Relaxed structures: ZrTi3Ge2

A uniaxial stress strained ZrTi3Ge2 along [100]. Positive strain is tensile. Indices refer to the conventional cell of the ordered crystal (Fmm2). On the tetragonal axes of the simpler crystal in which Ti and Zr aren't told apart, [100] is of the type <001>. The atoms and the rest of the lattice relaxed, so that the only stress is the imposed one.

ZrTi3Ge2 (Fmm2), +0.8% uniaxial strain along [100], relaxed in r2SCAN (VASP):
{"group": "Fmm2", "cell": {"a": 5.207, "b": 9.04, "c": 8.795}, "sites": [["Ge", "8b", 0.25, 0.25, 0.2463], ["Ti", "4a", 0, 0, 0.6593], ["Ti", "8c", 0, 0.1519, 0.9991], ["Zr", "4a", 0, 0, 0.3499]]}

ZrTi3Ge2 (Fmm2), +0.8% uniaxial strain along [100], relaxed in PBEsol (Quantum ESPRESSO):
{"group": "Fmm2", "cell": {"a": 5.186, "b": 8.95, "c": 8.679}, "sites": [["Ge", "8b", 0.25, 0.25, 0.246], ["Ti", "4a", 0, 0, 0.6598], ["Ti", "8c", 0, 0.1517, 0.9987], ["Zr", "4a", 0, 0, 0.3509]]}

ZrTi3Ge2 (Fmm2), +1.6% uniaxial strain along [100], relaxed in r2SCAN (VASP):
{"group": "Fmm2", "cell": {"a": 5.248, "b": 9.025, "c": 8.773}, "sites": [["Ge", "8b", 0.25, 0.25, 0.2462], ["Ti", "4a", 0, 0, 0.6598], ["Ti", "8c", 0, 0.152, 0.9989], ["Zr", "4a", 0, 0, 0.3499]]}

ZrTi3Ge2 (Fmm2), +1.6% uniaxial strain along [100], relaxed in PBEsol (Quantum ESPRESSO):
{"group": "Fmm2", "cell": {"a": 5.227, "b": 8.934, "c": 8.657}, "sites": [["Ge", "8b", 0.25, 0.25, 0.2459], ["Ti", "4a", 0, 0, 0.6602], ["Ti", "8c", 0, 0.1518, 0.9985], ["Zr", "4a", 0, 0, 0.351]]}

ZrTi3Ge2 (Fmm2), +2.4% uniaxial strain along [100], relaxed in r2SCAN (VASP):
{"group": "Fmm2", "cell": {"a": 5.29, "b": 9.01, "c": 8.752}, "sites": [["Ge", "8b", 0.25, 0.25, 0.2461], ["Ti", "4a", 0, 0, 0.6603], ["Ti", "8c", 0, 0.1521, 0.9988], ["Zr", "4a", 0, 0, 0.3499]]}

ZrTi3Ge2 (Fmm2), +2.4% uniaxial strain along [100], relaxed in PBEsol (Quantum ESPRESSO):
{"group": "Fmm2", "cell": {"a": 5.268, "b": 8.917, "c": 8.634}, "sites": [["Ge", "8b", 0.25, 0.25, 0.2458], ["Ti", "4a", 0, 0, 0.6605], ["Ti", "8c", 0, 0.1519, 0.9984], ["Zr", "4a", 0, 0, 0.3511]]}

ZrTi3Ge2 (Fmm2), +2.4% uniaxial strain along [100], other dimensions held, relaxed in r2SCAN (VASP):
{"group": "Fmm2", "cell": {"a": 5.29, "b": 9.053, "c": 8.815}, "sites": [["Ge", "8b", 0.25, 0.25, 0.2462], ["Ti", "4a", 0, 0, 0.6602], ["Ti", "8c", 0, 0.1522, 0.9989], ["Zr", "4a", 0, 0, 0.3496]]}

ZrTi3Ge2 (Fmm2), +2.4% uniaxial strain along [100], other dimensions held, relaxed in PBEsol (Quantum ESPRESSO):
{"group": "Fmm2", "cell": {"a": 5.268, "b": 8.967, "c": 8.702}, "sites": [["Ge", "8b", 0.25, 0.25, 0.2459], ["Ti", "4a", 0, 0, 0.6606], ["Ti", "8c", 0, 0.152, 0.9985], ["Zr", "4a", 0, 0, 0.3506]]}
